Computed properties of Zn2SnPCl3 (P4/mmm)

This crystal was modelled from Mg2SnPCl3 (P4/mmm; itself a randomly generated crystal) by replacing Mg by Zn.

Structure relaxed by PBE in the program Quantum ESPRESSO. Relaxed separately: the machine-learned potential PET-MAD-S 1.6.

Computing times, on virtual CPUs of a shared server
Method | k-points | One run
PBE (Quantum ESPRESSO) | 7×7×7 | 2.6 min on 2 CPUs
PET-MAD-S 1.6 | n/a | under 1 s on 1 CPU
One run is the wall time to compute the 7-atom cell from scratch, at fixed geometry with those k-points, plus any analysis of its bands, orbitals and charges, which differs between methods.

A machine-learned potential finds that this structure, once disturbed, distorts and gains at least 174 meV per atom. The density of states is a broadened average over interpolated bands, and can be 20% or more from the value at the Fermi level itself. The formation energy's elemental references include orthorhombic P.

data_Zn2SnPCl3
_symmetry_space_group_name_H-M 'P4/mmm'
_symmetry_Int_Tables_number 123
_cell_length_a 5.332
_cell_length_b 5.332
_cell_length_c 5.575
_cell_angle_alpha 90
_cell_angle_beta 90
_cell_angle_gamma 90
loop_
_atom_site_label
_atom_site_fract_x
_atom_site_fract_y
_atom_site_fract_z
Zn1 0 0.5 0
P1 0.5 0.5 0
Cl1 0 0.5 0.5
Cl2 0 0 0
Sn1 0.5 0.5 0.5

At 0 K, PET-MAD-S 1.6 finds it unstable, with imaginary vibration at the zone centre (down to 64i cm⁻¹).

Property | Method and value
Formation energy (eV/atom) | PBE gives −0.577, PET-MAD-S 1.6 gives −0.683
Volume per atom (Å³) | PBE gives 22.64, PET-MAD-S 1.6 gives 21.92
Bulk modulus (GPa) | PET-MAD-S 1.6 gives 54
Density of states at E_F (states/eV per atom) | PBE gives 0.17

It has no band gap in PBE.